Relaxed structures from a DFT study of interstitial H in amorphous In-Ga-Zn oxide (In:Ga:Zn = 2:1:3)

They can include metastable forms and reference structures, such as a clean host or a free molecule. Learned potentials proposed many of the starting structures, and made any amorphous part.

A periodic cell (Ga12HIn24O90Zn36, charge +1), relaxed in r2SCAN:
163
Lattice="12.6884 0 0 0 12.6884 0 0 0 12.6884" pbc="T T T"
O 4.391 5.702 0.041
Ga 6.245 5.822 0.004
Zn 8.998 10.318 0.043
O 1.42 1.823 0.271
O 12.238 12.237 0.533
O 7.032 0.231 0.601
In 6.081 2.248 0.557
Ga 1.209 3.623 0.58
O 2.153 9.441 0.727
O 4.224 11.883 0.704
O 12.071 3.861 0.755
O 12.071 9.627 0.791
Zn 8.475 3.984 0.866
Zn 11.04 5.495 0.991
O 8.834 8.467 1.019
O 5.467 8.976 1.199
In 0.588 7.98 1.368
In 8.866 0.901 1.525
In 6.122 11.17 1.478
O 9.538 11.543 1.496
Ga 3.477 5.489 1.635
Zn 3.742 8.482 1.616
O 10.89 1.504 1.748
O 4.416 2.402 1.713
O 6.909 6.309 1.674
Zn 2.816 10.986 1.771
Ga 11.317 11.078 1.799
In 0.465 0.853 1.947
O 2.25 4.195 1.985
O 2.557 7.051 2.036
Zn 3.921 0.645 2.119
O 7.483 2.561 2.083
O 11.659 6.866 2.131
Zn 7.158 8.37 2.086
O 9.717 4.479 2.187
Zn 10.206 8.228 2.327
O 2.253 12.588 2.769
In 11.104 3.15 2.986
O 7.215 10.177 2.965
O 4.6 5.192 3.115
O 3.682 9.796 3.219
O 10.683 9.898 3.236
O 5.417 12.534 3.223
O 12.29 11.975 3.272
Zn 6.662 1.415 3.447
O 0.343 2.44 3.364
Zn 4.238 3.266 3.431
Ga 6.277 5.894 3.357
O 8.335 0.436 3.645
O 0.614 8.315 3.611
Zn 1.428 4.018 3.743
Zn 9.206 5.331 3.803
In 8.91 11.065 3.805
H 2.949 9.948 3.883
O 9.714 7.223 4.016
Zn 2.238 7.219 4.07
O 6.522 7.637 4.083
In 11.868 6.781 4.384
Zn 5.085 8.874 4.429
In 12.595 10.129 4.36
O 11.031 4.776 4.463
O 7.453 5.092 4.515
O 1.1 5.717 4.53
O 5.613 2.492 4.663
Zn 11.666 0.533 4.75
O 2.737 2.937 4.832
Zn 2.186 12.441 4.787
O 10.587 2.204 4.95
O 1.874 10.535 5.049
In 5.382 11.964 5.226
O 3.674 7.664 5.259
In 8.266 7.876 5.324
Zn 8.951 1.067 5.447
O 10.151 12.143 5.371
Zn 6.885 3.672 5.638
O 8.439 9.894 5.647
O 0.661 0.639 5.817
Ga 11.149 3.682 5.944
O 11.493 9.355 5.932
O 4.958 10.084 5.927
O 3.692 0.279 5.979
Ga 1.387 2.333 6.042
In 4.29 2.422 6.311
Zn 0.906 5.621 6.532
O 11.963 6.647 6.516
Zn 10.168 10.593 6.525
O 6.981 12.298 6.504
O 7.977 2.349 6.604
O 0.19 3.605 6.58
In 2.959 9.61 6.591
O 5.255 4.322 6.753
In 4.24 6.465 6.868
O 8.68 7.068 7.143
O 1.414 8.232 7.273
Zn 7.516 10.607 7.28
O 2.562 5.408 7.396
O 2.535 2.271 7.512
O 10.36 4.345 7.45
Ga 12.436 8.977 7.456
Zn 12.574 12.665 7.612
Zn 6.893 1.042 7.812
O 0.181 10.749 7.909
O 11.149 1.228 8.038
Zn 8.751 3.488 8.004
In 10.565 6.466 8.063
O 3.854 8.265 8.109
O 5.071 1.572 8.151
O 9.362 11.132 8.196
In 3.248 0.337 8.322
O 5.749 6.362 8.364
O 3.141 10.914 8.361
Zn 2.379 3.953 8.642
Ga 5.646 4.546 8.582
Zn 9.658 0.327 8.744
O 6.884 9.379 8.651
In 7.457 7.378 8.829
O 11.416 8.284 8.831
Ga 2.23 7.789 8.905
O 1.203 0.159 9.086
In 11.725 2.971 9.133
O 7.197 3.83 9.118
In 4.898 9.897 9.178
O 7.973 0.871 9.441
Ga 1.154 10.975 9.539
O 0.995 3.214 9.734
O 4.206 4.111 9.704
O 9.746 3.294 9.811
O 11.826 5.29 9.8
O 9.133 6.592 9.785
Zn 9.63 10.339 9.852
Zn 4.788 2.243 10.034
O 2.103 6.322 9.964
O 1.41 9.051 10.037
O 5.359 11.697 10.19
O 3.329 1.084 10.456
Zn 10.055 5.011 10.614
In 7.957 2.692 10.74
O 12.194 10.853 10.675
In 1.295 1.437 10.844
In 11.973 8.738 10.827
Ga 0.569 5.754 10.891
O 4.379 8.831 10.891
O 11.831 1.512 11.004
Zn 3.417 5.313 11.079
In 7.157 12.296 11.128
O 6.149 1.686 11.248
O 9.891 9.089 11.235
O 9.334 11.825 11.175
O 2.127 11.324 11.257
Zn 11.169 12.415 11.438
O 6.832 7.149 11.516
Zn 2.738 9.413 11.526
Zn 3.93 12.173 11.465
In 8.886 7.384 11.884
O 1.723 4.79 11.978
O 12.667 7.161 12.015
Zn 5.936 8.89 11.969
O 7.091 10.426 12.24
O 6.9 4.127 12.355
O 9.617 5.52 12.383
Zn 0.638 10.851 12.45
O 9.103 2.324 12.485
Zn 11.069 2.371 12.577

A periodic cell (Ga12HIn24O90Zn36, charge +1), relaxed in HSE06:
163
Lattice="12.6884 0 0 0 12.6884 0 0 0 12.6884" pbc="T T T"
O 4.386 5.701 0.049
Ga 6.237 5.828 0.019
Zn 9.002 10.226 0.107
O 1.435 1.841 0.279
O 7.048 0.226 0.574
In 6.089 2.254 0.563
Ga 1.203 3.635 0.58
O 12.311 12.239 0.556
O 2.156 9.443 0.722
O 4.252 11.875 0.716
O 12.072 3.861 0.776
O 12.084 9.63 0.849
Zn 8.483 3.967 0.857
Zn 11.025 5.49 0.991
O 8.851 8.403 1.013
O 5.477 9.013 1.182
In 0.593 7.983 1.372
O 9.61 11.575 1.351
In 8.868 0.894 1.509
In 6.153 11.176 1.453
Ga 3.478 5.494 1.643
Zn 3.753 8.492 1.598
O 4.447 2.382 1.738
O 6.876 6.323 1.689
O 10.88 1.497 1.757
Zn 2.851 10.98 1.786
Ga 11.343 11.103 1.806
In 0.5 0.859 1.954
O 2.253 4.202 1.975
O 2.566 7.062 2.03
Zn 3.952 0.624 2.137
O 7.49 2.53 2.075
O 11.671 6.863 2.119
Zn 7.158 8.363 2.068
O 9.715 4.465 2.182
Zn 10.237 8.248 2.326
O 2.267 12.585 2.773
O 7.313 10.19 2.864
In 11.101 3.14 2.986
O 4.599 5.197 3.12
O 3.665 9.765 3.228
O 10.655 9.941 3.232
O 5.438 12.498 3.243
O 12.309 11.972 3.286
Zn 6.665 1.392 3.445
O 0.336 2.432 3.35
Zn 4.253 3.271 3.442
Ga 6.268 5.91 3.372
O 8.359 0.427 3.62
O 0.591 8.312 3.611
Zn 1.435 4.006 3.734
Zn 9.203 5.333 3.792
In 8.91 11.078 3.832
H 2.936 9.923 3.885
O 9.724 7.226 4.004
Zn 2.227 7.217 4.064
O 6.527 7.655 4.087
O 11.031 4.77 4.439
In 11.873 6.755 4.361
In 12.582 10.12 4.358
O 7.446 5.088 4.502
O 1.096 5.71 4.514
Zn 5.048 8.835 4.467
Zn 11.668 0.54 4.75
O 5.606 2.468 4.671
O 2.728 2.93 4.838
Zn 2.151 12.428 4.797
O 10.596 2.22 4.953
O 1.857 10.519 5.056
In 5.337 11.964 5.244
O 3.666 7.62 5.269
In 8.285 7.901 5.291
Zn 8.968 1.088 5.438
O 10.147 12.159 5.365
Zn 6.861 3.674 5.632
O 8.425 9.906 5.621
O 0.642 0.644 5.845
Ga 11.139 3.709 5.944
O 4.912 10.085 5.916
O 3.662 0.284 5.978
Ga 1.377 2.333 6.047
O 11.5 9.407 5.952
In 4.275 2.412 6.309
O 0.184 3.614 6.542
Zn 0.891 5.605 6.512
O 11.953 6.652 6.484
Zn 10.151 10.623 6.53
O 6.928 12.285 6.502
O 7.966 2.352 6.586
In 2.94 9.629 6.613
O 5.228 4.305 6.755
In 4.209 6.462 6.89
O 8.684 7.111 7.108
O 1.403 8.257 7.279
Zn 7.512 10.611 7.275
O 10.298 4.396 7.401
O 2.532 5.431 7.425
O 2.525 2.271 7.509
Ga 12.435 9.011 7.47
Zn 12.554 12.681 7.661
Zn 6.884 1.044 7.788
Zn 8.754 3.457 8.002
In 10.557 6.478 8.018
O 0.177 10.763 7.957
O 5.047 1.564 8.14
O 3.84 8.271 8.109
O 11.1 1.176 8.15
O 9.315 11.087 8.19
In 3.231 0.349 8.329
O 5.75 6.351 8.33
O 3.168 10.934 8.355
Zn 2.364 3.945 8.643
Ga 5.638 4.54 8.574
O 6.853 9.359 8.627
In 7.449 7.376 8.765
O 11.412 8.282 8.823
Ga 2.219 7.787 8.898
Zn 9.654 0.234 8.997
O 1.211 0.159 9.12
O 7.195 3.852 9.119
In 11.707 2.879 9.236
In 4.896 9.905 9.178
O 7.905 0.924 9.44
Ga 1.16 10.979 9.574
O 0.982 3.18 9.729
O 4.203 4.112 9.7
O 9.739 3.305 9.81
O 11.837 5.298 9.798
O 9.114 6.627 9.751
Zn 9.578 10.27 9.835
Zn 4.79 2.238 10.027
O 2.103 6.344 9.982
O 1.414 9.051 10.03
O 5.388 11.681 10.212
O 3.335 1.078 10.457
Zn 10.061 5.043 10.568
In 7.938 2.712 10.735
O 12.234 10.825 10.731
In 11.975 8.735 10.806
In 1.321 1.442 10.869
Ga 0.564 5.776 10.889
O 4.402 8.851 10.887
O 9.404 11.957 10.919
O 11.858 1.507 11.056
Zn 3.408 5.31 11.083
In 7.176 12.319 11.111
O 6.138 1.717 11.27
O 9.895 9.093 11.257
O 2.158 11.307 11.262
O 6.835 7.15 11.547
Zn 2.745 9.392 11.512
Zn 3.948 12.166 11.465
Zn 11.218 12.382 11.493
In 8.882 7.367 11.857
O 1.702 4.787 11.964
O 12.678 7.193 12.007
Zn 5.964 8.91 11.955
O 7.16 10.438 12.192
O 6.896 4.138 12.379
O 9.633 5.525 12.352
O 9.094 2.322 12.468
Zn 0.676 10.819 12.481
Zn 11.064 2.373 12.606

A periodic cell (Ga12In24O90Zn36), relaxed in r2SCAN:
162
Lattice="12.6884 0 0 0 12.6884 0 0 0 12.6884" pbc="T T T"
O 4.378 5.511 0.03
Ga 6.19 5.99 0.076
Zn 8.887 10.312 0.132
O 1.436 1.804 0.289
O 12.208 12.233 0.543
In 6.066 2.374 0.563
Ga 1.209 3.611 0.576
O 6.981 0.286 0.669
O 2.193 9.434 0.744
O 4.158 11.954 0.704
O 12.075 3.832 0.762
O 12.085 9.629 0.816
O 5.62 7.829 0.933
Zn 8.341 4.175 0.961
Zn 11.059 5.47 1.019
O 8.822 8.431 1.029
In 0.623 7.985 1.373
In 8.83 0.951 1.547
Zn 3.882 8.407 1.454
O 9.514 11.563 1.541
Ga 3.482 5.48 1.636
In 5.995 11.285 1.632
O 4.401 2.452 1.735
O 7.201 5.848 1.679
O 10.877 1.488 1.771
Ga 11.294 11.075 1.812
Zn 2.891 10.907 1.939
In 0.447 0.837 1.958
O 2.221 4.214 1.987
O 2.578 7.058 2.022
Zn 3.821 0.714 2.062
O 7.457 2.62 2.118
O 11.678 6.868 2.13
Zn 7.143 8.4 2.067
O 9.755 4.454 2.208
Zn 10.208 8.208 2.339
O 4.383 9.855 2.657
O 2.234 12.562 2.789
O 7.223 10.181 2.907
In 11.116 3.132 3.005
O 4.634 5.219 3.107
O 10.674 9.886 3.241
Ga 6.354 5.849 3.31
O 12.26 11.977 3.284
O 5.35 12.64 3.274
O 0.355 2.428 3.38
Zn 6.631 1.467 3.453
Zn 4.25 3.304 3.46
O 0.621 8.318 3.61
O 8.288 0.441 3.665
Zn 1.42 4.031 3.746
Zn 9.226 5.319 3.809
In 8.902 11.066 3.799
O 6.557 7.634 3.95
Zn 2.26 7.237 4.039
O 9.725 7.218 4.036
Zn 5.064 8.93 4.249
In 11.88 6.783 4.384
In 12.602 10.129 4.366
O 11.061 4.772 4.475
O 1.121 5.735 4.537
O 7.487 5.151 4.604
O 5.621 2.547 4.696
Zn 11.647 0.523 4.766
O 2.738 2.961 4.838
Zn 2.182 12.434 4.8
O 10.578 2.202 4.969
O 1.82 10.573 5.103
O 3.702 7.698 5.216
In 8.225 7.841 5.316
In 5.37 11.99 5.252
O 10.121 12.141 5.383
Zn 8.928 1.072 5.452
O 8.418 9.877 5.634
Zn 6.896 3.702 5.683
O 0.643 0.654 5.825
O 4.971 10.069 5.82
O 11.48 9.359 5.936
O 3.678 0.305 5.989
Ga 1.379 2.343 6.031
Ga 11.145 3.685 5.961
In 4.287 2.439 6.326
Zn 0.905 5.634 6.536
O 11.958 6.654 6.516
In 2.991 9.601 6.519
Zn 10.141 10.579 6.534
O 7.966 2.335 6.629
O 0.191 3.619 6.581
O 6.952 12.283 6.559
O 5.239 4.343 6.759
In 4.237 6.486 6.85
O 8.631 7.119 7.176
O 1.42 8.248 7.263
Zn 7.504 10.573 7.285
O 10.329 4.362 7.443
O 2.56 5.424 7.404
O 2.522 2.274 7.505
Ga 12.437 8.979 7.451
Zn 12.556 12.671 7.601
Zn 6.886 1.033 7.868
O 0.121 10.756 7.936
O 11.131 1.237 8.04
Zn 8.747 3.478 8.027
In 10.533 6.481 8.039
O 3.856 8.28 8.093
O 5.059 1.571 8.159
O 9.345 11.144 8.214
In 3.225 0.338 8.31
O 3.199 10.925 8.301
O 5.728 6.372 8.368
Zn 2.358 3.947 8.635
Ga 5.625 4.561 8.59
Zn 9.615 0.361 8.718
O 6.885 9.38 8.697
O 11.436 8.265 8.83
In 7.433 7.355 8.926
Ga 2.23 7.817 8.899
O 1.181 0.15 9.08
O 7.174 3.826 9.104
In 11.716 2.954 9.175
In 4.893 9.92 9.18
O 7.968 0.885 9.5
Ga 1.07 10.988 9.566
O 0.996 3.16 9.728
O 4.177 4.093 9.682
O 9.731 3.287 9.826
O 11.85 5.257 9.8
O 9.184 6.566 9.768
Zn 9.551 10.37 9.889
Zn 4.775 2.238 10.04
O 2.109 6.358 9.978
O 1.396 9.081 10.03
O 5.366 11.693 10.245
O 3.309 1.076 10.438
Zn 10.085 5.002 10.622
O 12.138 10.862 10.705
In 7.917 2.772 10.796
In 11.935 8.749 10.827
In 1.275 1.398 10.864
Ga 0.567 5.779 10.888
O 4.362 8.87 10.905
O 11.8 1.489 11.033
Zn 3.4 5.271 11.072
O 9.851 9.093 11.241
In 7.102 12.332 11.237
O 6.118 1.701 11.279
O 6.893 7.126 11.344
O 2.076 11.356 11.258
O 9.235 11.771 11.294
Zn 2.71 9.448 11.527
Zn 3.905 12.191 11.481
Zn 11.094 12.404 11.49
In 8.909 7.357 11.878
Zn 5.956 8.841 11.935
O 1.691 4.77 11.954
O 12.665 7.185 12.007
O 6.866 4.197 12.271
O 9.664 5.522 12.391
O 9.063 2.349 12.525
O 6.925 10.413 12.461
Zn 0.639 10.851 12.49
Zn 11.012 2.386 12.595

A periodic cell (Ga12In24O90Zn36), relaxed in HSE06:
162
Lattice="12.6884 0 0 0 12.6884 0 0 0 12.6884" pbc="T T T"
O 4.386 5.514 0.029
Ga 6.196 5.989 0.069
Zn 8.877 10.314 0.155
O 1.442 1.801 0.305
In 6.077 2.377 0.555
Ga 1.217 3.607 0.582
O 12.226 12.231 0.577
O 6.987 0.282 0.67
O 2.182 9.428 0.742
O 4.177 11.933 0.715
O 12.089 3.834 0.777
O 5.619 7.824 0.92
O 12.082 9.633 0.887
Zn 8.341 4.173 0.954
Zn 11.048 5.468 0.999
O 8.838 8.426 1.01
In 0.623 7.987 1.377
In 8.825 0.957 1.545
Zn 3.882 8.395 1.45
O 9.53 11.58 1.538
Ga 3.486 5.479 1.628
In 6.01 11.282 1.634
O 4.439 2.421 1.75
O 7.202 5.853 1.667
O 10.862 1.488 1.79
Ga 11.299 11.091 1.848
Zn 2.914 10.892 1.946
In 0.465 0.83 1.974
O 2.246 4.198 1.984
O 2.575 7.051 2.015
Zn 7.149 8.397 2.041
Zn 3.842 0.687 2.073
O 7.459 2.608 2.101
O 11.685 6.868 2.111
O 9.761 4.448 2.191
Zn 10.233 8.236 2.324
O 4.389 9.828 2.656
O 2.24 12.55 2.791
O 7.256 10.182 2.872
In 11.115 3.132 3.003
O 4.643 5.221 3.089
Ga 6.361 5.846 3.298
O 10.656 9.908 3.267
O 12.274 11.973 3.309
O 5.362 12.608 3.29
Zn 6.612 1.462 3.436
O 0.347 2.421 3.364
Zn 4.251 3.312 3.455
O 0.612 8.315 3.61
O 8.283 0.451 3.656
Zn 1.425 4.02 3.736
Zn 9.229 5.326 3.792
In 8.894 11.093 3.794
O 6.567 7.631 3.934
Zn 2.257 7.228 4.038
O 9.731 7.224 4.017
In 11.89 6.763 4.348
Zn 5.05 8.899 4.252
O 11.072 4.773 4.439
In 12.599 10.116 4.372
O 1.121 5.727 4.523
O 7.484 5.12 4.569
O 5.603 2.534 4.695
Zn 11.644 0.54 4.77
O 2.724 2.958 4.846
Zn 2.16 12.421 4.812
O 10.583 2.231 4.971
O 1.798 10.565 5.137
O 3.701 7.667 5.231
In 8.235 7.897 5.256
In 5.345 11.982 5.269
Zn 8.935 1.111 5.425
O 10.11 12.173 5.38
O 8.41 9.913 5.611
Zn 6.872 3.699 5.674
O 0.631 0.667 5.841
O 4.948 10.062 5.791
O 3.667 0.309 5.979
Ga 1.366 2.353 6.041
Ga 11.13 3.726 5.959
O 11.49 9.406 5.96
In 4.272 2.425 6.319
Zn 0.891 5.627 6.521
O 11.951 6.671 6.468
In 3.001 9.602 6.529
Zn 10.13 10.612 6.52
O 7.954 2.332 6.624
O 0.175 3.633 6.561
O 6.896 12.267 6.586
O 5.214 4.324 6.763
In 4.208 6.478 6.873
O 8.595 7.213 7.127
O 10.209 4.477 7.329
O 1.425 8.275 7.276
Zn 7.504 10.574 7.285
O 2.533 5.435 7.434
O 2.516 2.264 7.501
Ga 12.449 9.009 7.459
Zn 12.578 0.006 7.627
Zn 6.877 1.038 7.869
In 10.47 6.538 7.927
Zn 8.748 3.482 8.015
O 0.095 10.772 7.989
O 11.148 1.244 8.108
O 3.853 8.275 8.104
O 5.042 1.57 8.153
O 9.338 11.141 8.218
In 3.229 0.337 8.317
O 5.737 6.353 8.338
O 3.272 10.942 8.263
Zn 2.359 3.925 8.641
Ga 5.623 4.545 8.583
Zn 9.61 0.352 8.722
O 6.869 9.377 8.694
O 11.46 8.226 8.806
In 7.415 7.366 8.883
Ga 2.227 7.824 8.905
O 1.203 0.136 9.109
O 7.166 3.809 9.104
In 4.899 9.932 9.185
In 11.738 2.885 9.323
O 7.968 0.889 9.504
Ga 1.027 10.996 9.618
O 4.184 4.088 9.684
O 9.171 6.591 9.697
O 1.034 3.096 9.757
O 9.736 3.302 9.797
O 11.893 5.175 9.85
Zn 9.528 10.374 9.902
Zn 4.785 2.226 10.042
O 2.112 6.384 10.007
O 1.39 9.095 10.028
O 5.394 11.681 10.269
O 3.331 1.052 10.447
Zn 10.087 5.05 10.553
In 7.931 2.772 10.787
In 11.925 8.721 10.789
O 12.127 10.833 10.754
In 1.316 1.363 10.903
Ga 0.579 5.781 10.91
O 4.363 8.906 10.907
O 11.825 1.466 11.086
Zn 3.403 5.269 11.072
O 9.862 9.066 11.214
O 6.138 1.709 11.285
O 6.901 7.123 11.342
O 2.062 11.36 11.282
O 9.231 11.766 11.298
In 7.109 12.34 11.251
Zn 2.697 9.443 11.523
Zn 3.92 12.165 11.488
Zn 11.093 12.383 11.544
In 8.903 7.361 11.859
Zn 5.959 8.839 11.931
O 1.701 4.771 11.971
O 12.677 7.209 11.998
O 6.871 4.193 12.271
O 9.679 5.544 12.344
O 9.069 2.338 12.507
O 6.926 10.412 12.469
Zn 0.629 10.822 12.528
Zn 11.017 2.387 12.633

A periodic cell (Ga12HIn24O90Zn36, charge +1), relaxed in r2SCAN:
163
Lattice="12.6884 0 0 0 12.6884 0 0 0 12.6884" pbc="T T T"
Ga 6.227 5.814 0.009
O 4.377 5.694 0.058
Zn 9.046 10.215 0.076
O 1.554 1.811 0.346
O 7.118 0.212 0.534
O 2.035 9.248 0.519
In 6.104 2.197 0.56
Ga 1.203 3.644 0.623
O 12.406 12.162 0.59
O 4.26 12.12 0.674
O 12.07 3.824 0.754
O 11.999 9.537 0.798
Zn 8.465 3.964 0.874
Zn 11.045 5.482 0.966
O 8.834 8.391 1.011
Zn 3.224 1.108 1.153
O 5.425 9.108 1.159
O 9.638 11.556 1.342
In 0.586 7.922 1.355
In 6.225 11.185 1.377
In 8.893 0.878 1.534
Zn 3.613 8.749 1.54
O 4.417 2.474 1.641
Ga 3.505 5.539 1.686
O 6.83 6.346 1.69
O 10.911 1.487 1.757
Ga 11.363 11.025 1.785
In 0.388 0.842 2.047
O 2.24 4.249 2.003
O 7.468 2.497 2.109
O 11.67 6.815 2.148
O 2.631 7.116 2.081
Zn 7.114 8.356 2.051
O 9.698 4.477 2.184
Zn 10.239 8.227 2.301
Zn 3.696 11.661 2.541
O 2.309 0.26 2.846
O 7.337 10.155 2.826
In 11.07 3.154 2.999
O 4.592 5.14 3.163
O 10.676 9.905 3.235
O 3.664 9.839 3.264
O 12.279 11.971 3.327
O 5.424 12.333 3.289
Zn 6.575 1.3 3.403
O 0.311 2.496 3.377
Zn 4.201 3.178 3.413
Ga 6.238 5.904 3.382
O 8.308 0.386 3.623
O 0.59 8.312 3.623
Zn 1.425 4.04 3.765
Zn 9.187 5.354 3.791
In 8.92 11.038 3.826
H 2.875 9.964 3.877
O 9.705 7.238 4.005
Zn 2.223 7.217 4.056
O 6.495 7.653 4.099
In 11.85 6.788 4.396
In 12.598 10.126 4.379
O 11.002 4.784 4.467
O 7.438 5.096 4.51
Zn 5.047 8.863 4.471
O 5.587 2.42 4.648
O 1.083 5.726 4.562
Zn 11.641 0.53 4.822
Zn 2.152 12.547 4.814
O 2.713 2.963 4.873
O 10.555 2.204 4.959
O 1.877 10.603 5.03
O 3.651 7.657 5.25
In 8.256 7.877 5.321
In 5.387 11.954 5.34
Zn 8.904 1.045 5.449
O 10.12 12.144 5.374
Zn 6.861 3.642 5.581
O 8.416 9.894 5.639
O 0.633 0.679 5.871
Ga 11.114 3.696 5.941
O 3.682 0.285 6.032
O 11.488 9.371 5.954
O 4.931 10.063 5.979
Ga 1.367 2.369 6.091
In 4.279 2.419 6.318
Zn 0.878 5.645 6.547
O 11.913 6.626 6.524
Zn 10.161 10.606 6.534
O 7.015 12.3 6.54
O 7.944 2.354 6.583
O 0.144 3.615 6.636
In 2.907 9.623 6.593
O 5.23 4.321 6.736
In 4.249 6.461 6.836
O 8.667 7.061 7.138
O 1.359 8.222 7.212
Zn 7.559 10.607 7.318
O 2.533 2.306 7.543
O 10.336 4.322 7.468
O 2.521 5.519 7.469
Ga 12.411 9.007 7.499
Zn 12.554 12.666 7.681
Zn 6.898 1.055 7.827
O 0.202 10.758 7.937
Zn 8.735 3.437 8.011
O 11.121 1.191 8.121
In 10.544 6.481 8.076
O 3.814 8.244 8.069
O 5.065 1.58 8.165
O 9.36 11.1 8.197
In 3.252 0.341 8.338
O 5.733 6.353 8.348
O 3.143 10.912 8.353
Ga 5.637 4.539 8.57
O 6.883 9.349 8.631
Zn 2.384 3.994 8.659
In 7.442 7.355 8.823
Ga 2.194 7.673 8.812
O 11.361 8.331 8.862
Zn 9.731 0.249 9.048
In 11.714 3.019 9.031
O 1.232 0.146 9.107
O 7.197 3.857 9.124
In 4.897 9.87 9.121
O 7.953 0.922 9.44
Ga 1.212 10.937 9.562
O 0.965 3.237 9.71
O 4.201 4.115 9.705
O 11.809 5.288 9.745
O 9.754 3.258 9.828
O 9.121 6.579 9.785
Zn 9.682 10.232 9.801
O 1.395 8.963 9.949
Zn 4.781 2.25 10.05
O 2.093 6.3 10.002
O 5.409 11.675 10.136
O 3.33 1.09 10.512
Zn 10.057 4.984 10.598
In 1.296 1.472 10.808
In 7.942 2.714 10.753
O 4.454 8.785 10.829
O 12.318 10.804 10.76
Ga 0.546 5.699 10.874
In 12.014 8.726 10.886
O 9.482 11.942 10.907
O 11.898 1.466 11.086
Zn 3.411 5.303 11.108
In 7.221 12.292 11.052
O 2.249 11.204 11.2
O 6.144 1.685 11.25
O 9.904 9.088 11.263
Zn 2.749 9.221 11.41
Zn 3.977 12.08 11.401
O 6.839 7.134 11.53
Zn 11.305 12.327 11.521
O 1.703 4.713 11.947
In 8.9 7.348 11.867
Zn 5.968 8.897 11.945
O 12.583 7.056 12.014
O 7.189 10.418 12.149
O 6.901 4.122 12.379
O 9.62 5.478 12.368
O 9.097 2.322 12.502
Zn 11.047 2.361 12.559
Zn 0.856 10.772 12.569

A periodic cell (Ga12HIn24O90Zn36, charge +1), relaxed in HSE06:
163
Lattice="12.6884 0 0 0 12.6884 0 0 0 12.6884" pbc="T T T"
Ga 6.23 5.814 0.026
O 4.382 5.684 0.064
Zn 9.044 10.198 0.102
O 1.563 1.812 0.346
O 7.116 0.211 0.529
O 2.028 9.217 0.499
In 6.116 2.205 0.558
Ga 1.203 3.641 0.62
O 12.429 12.162 0.608
O 4.266 12.107 0.686
O 12.075 3.824 0.754
Zn 8.475 3.947 0.868
O 12.003 9.545 0.88
Zn 11.036 5.475 0.965
O 8.851 8.379 1.006
Zn 3.227 1.102 1.168
O 5.424 9.124 1.167
O 9.669 11.581 1.298
In 0.585 7.924 1.357
In 6.229 11.185 1.364
In 8.891 0.872 1.528
Zn 3.605 8.757 1.537
O 4.449 2.438 1.659
Ga 3.509 5.544 1.689
O 6.822 6.355 1.701
O 10.902 1.486 1.766
Ga 11.366 11.049 1.811
O 2.254 4.246 1.985
Zn 7.125 8.366 2.04
In 0.397 0.839 2.05
O 7.473 2.473 2.1
O 11.683 6.812 2.136
O 2.631 7.115 2.08
O 9.706 4.461 2.179
Zn 10.275 8.259 2.288
Zn 3.708 11.656 2.552
O 2.306 0.245 2.846
O 7.378 10.178 2.781
In 11.07 3.146 3.001
O 4.604 5.144 3.155
O 0.309 2.496 3.35
O 3.644 9.829 3.266
O 10.652 9.939 3.257
O 12.291 11.97 3.342
O 5.43 12.308 3.318
Zn 6.566 1.281 3.395
Zn 4.227 3.187 3.414
Ga 6.241 5.919 3.391
O 8.315 0.389 3.617
O 0.574 8.304 3.629
Zn 1.442 4.026 3.746
Zn 9.187 5.358 3.775
In 8.907 11.055 3.846
H 2.867 9.958 3.88
O 9.719 7.24 3.987
Zn 2.219 7.213 4.053
O 6.513 7.664 4.105
In 11.857 6.762 4.371
In 12.593 10.113 4.376
O 10.996 4.776 4.457
O 7.437 5.087 4.497
O 1.085 5.714 4.542
Zn 5.028 8.837 4.481
O 5.587 2.407 4.657
Zn 11.638 0.529 4.823
Zn 2.13 12.533 4.819
O 2.716 2.957 4.872
O 10.572 2.217 4.96
O 1.865 10.589 5.041
O 3.669 7.602 5.243
In 8.285 7.899 5.289
Zn 8.917 1.079 5.429
In 5.357 11.947 5.36
O 10.107 12.165 5.385
Zn 6.844 3.645 5.58
O 8.411 9.902 5.632
O 0.626 0.687 5.88
Ga 11.126 3.709 5.942
O 3.665 0.286 6.033
O 11.499 9.414 5.97
O 4.897 10.059 5.959
Ga 1.374 2.368 6.087
In 4.275 2.404 6.314
Zn 0.878 5.63 6.519
O 11.909 6.619 6.49
Zn 10.151 10.626 6.537
O 7.942 2.359 6.582
O 0.165 3.631 6.59
In 2.904 9.642 6.612
O 6.963 12.286 6.562
O 5.2 4.308 6.743
In 4.238 6.461 6.852
O 8.682 7.078 7.099
O 1.364 8.248 7.198
Zn 7.555 10.607 7.321
O 2.537 2.311 7.535
O 10.342 4.327 7.466
O 2.492 5.58 7.521
Ga 12.424 9.033 7.5
Zn 12.568 0.002 7.702
Zn 6.89 1.057 7.829
Zn 8.74 3.438 8.011
In 10.547 6.484 8.037
O 0.186 10.775 7.976
O 3.81 8.244 8.069
O 11.123 1.2 8.154
O 5.048 1.572 8.162
O 9.346 11.09 8.207
In 3.247 0.345 8.345
O 5.757 6.341 8.31
O 3.179 10.928 8.343
Ga 5.634 4.533 8.566
O 6.858 9.335 8.613
Zn 2.381 3.992 8.654
In 7.451 7.363 8.76
Ga 2.188 7.648 8.784
O 11.382 8.301 8.835
O 1.246 0.142 9.126
Zn 9.715 0.245 9.05
In 11.696 2.998 9.097
O 7.186 3.841 9.12
In 4.894 9.871 9.134
O 7.941 0.925 9.45
Ga 1.194 10.938 9.59
O 0.959 3.206 9.688
O 4.2 4.117 9.7
O 9.107 6.604 9.748
O 9.741 3.28 9.837
O 11.821 5.281 9.758
Zn 9.66 10.256 9.833
O 1.384 8.96 9.914
O 2.096 6.335 10.041
Zn 4.777 2.242 10.05
O 5.424 11.662 10.162
O 3.325 1.084 10.516
Zn 10.052 5.024 10.573
In 1.303 1.476 10.813
In 7.939 2.713 10.75
In 12.01 8.705 10.835
O 4.453 8.806 10.835
O 12.316 10.777 10.796
Ga 0.547 5.718 10.884
O 9.485 11.96 10.902
O 11.91 1.462 11.104
Zn 3.406 5.299 11.115
In 7.22 12.297 11.063
O 2.246 11.182 11.201
O 6.147 1.704 11.258
O 9.917 9.072 11.258
Zn 2.722 9.189 11.38
Zn 3.97 12.065 11.405
O 6.84 7.137 11.564
Zn 11.307 12.317 11.55
O 1.689 4.694 11.93
In 8.89 7.355 11.855
O 12.589 7.085 12.003
Zn 5.964 8.9 11.953
O 7.201 10.421 12.147
O 6.903 4.126 12.393
O 9.626 5.504 12.352
O 9.094 2.314 12.492
Zn 11.047 2.358 12.575
Zn 0.849 10.747 12.582
